Relaxed structures: P4/nmm TaMoN(001) on Im-3m Fe(100)

4 cells of TaMoN(001) on 5 of Fe(100), with [010] along [02-1]; the film is strained by +3.9% and +3.9% in the plane and −2.2% along its normal. The learned potential PET-MAD placed the film on the substrate, for up to three pairs of terminations. DFT then relaxed up to 6 Å on each side of the interface, with the rest of the substrate held and the rest of the film rigid, and the same atoms of each slab alone.

The interface (45 Fe, 16 Mo, 16 N and 16 Ta atoms), relaxed in r2SCAN+rVV10:
93
Lattice="2.855 5.7099 0 -5.7099 2.855 0 0 0 40.32" pbc="T T F"
Fe 0 0 6.891
Fe -2.855 2.855 6.891
Fe 0 2.855 6.891
Fe -2.855 5.71 6.891
Fe 0 5.71 6.891
Fe -1.427 1.427 8.318
Fe -4.282 4.282 8.318
Fe -1.428 4.282 8.318
Fe 1.427 4.282 8.318
Fe -1.427 7.137 8.318
Fe 0 0 9.746
Fe -2.855 2.855 9.746
Fe 0 2.855 9.746
Fe -2.855 5.71 9.746
Fe 0 5.71 9.746
Fe -1.427 1.427 11.173
Fe -4.282 4.282 11.173
Fe -1.428 4.282 11.173
Fe 1.427 4.282 11.173
Fe -1.427 7.137 11.173
Fe 0 0 12.601
Fe -2.855 2.855 12.601
Fe 0 2.855 12.601
Fe -2.855 5.71 12.601
Fe 0 5.71 12.601
Fe -1.429 1.424 14.011
Fe -4.28 4.286 14.011
Fe -1.423 4.28 14.011
Fe 1.428 4.282 14.016
Fe -1.431 7.14 14.011
Fe -0.011 0.026 15.442
Fe 0.013 2.828 15.443
Fe -2.854 2.854 15.432
Fe -2.827 5.722 15.443
Fe -0.026 5.698 15.442
Fe 1.428 4.283 16.837
Fe -1.499 1.414 16.872
Fe -1.413 4.209 16.871
Fe -4.207 4.294 16.872
Fe -1.439 7.211 16.873
Fe -0.167 0.133 18.311
Fe 0.172 2.719 18.309
Fe -2.85 2.855 18.299
Fe -0.135 5.54 18.311
Fe -2.721 5.879 18.308
N 0.008 1.425 20.136
N -1.419 5.707 20.136
N -2.846 2.853 20.248
N 1.437 4.279 20.259
Ta -0.774 3.697 20.495
Ta -3.692 4.924 20.495
Ta 0.853 6.49 20.494
Ta -2.063 7.717 20.493
Mo 0.009 1.424 22.333
Mo 1.437 4.279 22.341
Mo -1.418 5.707 22.333
Mo -2.846 2.852 22.364
Mo -0.699 3.554 23.767
Mo -3.548 4.998 23.767
Mo 0.712 6.415 23.767
Mo -2.138 7.859 23.767
Ta 0.009 1.424 25.584
Ta -2.846 2.852 25.584
Ta 1.437 4.279 25.584
Ta -1.418 5.707 25.584
N -0.705 3.564 25.92
N -3.56 4.991 25.92
N 0.722 6.418 25.92
N -2.133 7.846 25.92
N 0.009 1.424 27.777
N -2.846 2.851 27.777
N 1.436 4.279 27.777
N -1.419 5.706 27.777
Ta -0.704 3.566 28.114
Ta -3.559 4.993 28.114
Ta 0.723 6.421 28.114
Ta -2.132 7.848 28.114
Mo 0.003 1.419 29.923
Mo -2.852 2.847 29.923
Mo 1.431 4.274 29.923
Mo -1.424 5.702 29.923
Mo -0.708 3.56 31.366
Mo -3.563 4.988 31.366
Mo 0.719 6.415 31.366
Mo -2.136 7.843 31.366
Ta 0.006 1.421 33.142
Ta -2.849 2.848 33.142
Ta 1.433 4.275 33.142
Ta -1.422 5.703 33.142
N -0.709 3.558 33.513
N -3.564 4.985 33.513
N 0.718 6.413 33.513
N -2.137 7.84 33.513

The strained slab of P4/nmm TaMoN(001) alone (16 Mo, 16 N and 16 Ta atoms), relaxed in r2SCAN+rVV10:
48
Lattice="2.855 5.7099 0 -5.7099 2.855 0 0 0 26.88" pbc="T T F"
N 0.014 1.426 6.777
N -2.841 2.854 6.779
N 1.442 4.282 6.778
N -1.414 5.709 6.778
Ta -0.698 3.54 7.152
Ta -3.529 5.014 7.152
Ta 0.704 6.408 7.152
Ta -2.128 7.882 7.152
Mo 0.014 1.428 8.932
Mo -2.841 2.855 8.932
Mo 1.442 4.283 8.932
Mo -1.413 5.71 8.932
Mo -0.699 3.57 10.362
Mo -3.554 4.998 10.362
Mo 0.729 6.425 10.362
Mo -2.126 7.853 10.362
Ta 0.014 1.429 12.176
Ta -2.841 2.857 12.176
Ta 1.442 4.284 12.176
Ta -1.413 5.712 12.176
N -0.7 3.568 12.512
N -3.555 4.996 12.512
N 0.727 6.423 12.512
N -2.128 7.851 12.512
N 0.014 1.429 14.369
N -2.841 2.856 14.369
N 1.441 4.284 14.369
N -1.414 5.711 14.369
Ta -0.699 3.571 14.705
Ta -3.554 4.998 14.705
Ta 0.728 6.426 14.705
Ta -2.127 7.853 14.705
Mo 0.008 1.424 16.515
Mo -2.847 2.852 16.515
Mo 1.436 4.279 16.515
Mo -1.419 5.707 16.515
Mo -0.703 3.565 17.957
Mo -3.558 4.993 17.957
Mo 0.724 6.42 17.957
Mo -2.131 7.848 17.957
Ta 0.011 1.425 19.733
Ta -2.844 2.853 19.733
Ta 1.438 4.28 19.733
Ta -1.417 5.708 19.733
N -0.704 3.562 20.105
N -3.559 4.99 20.105
N 0.723 6.417 20.105
N -2.132 7.845 20.105
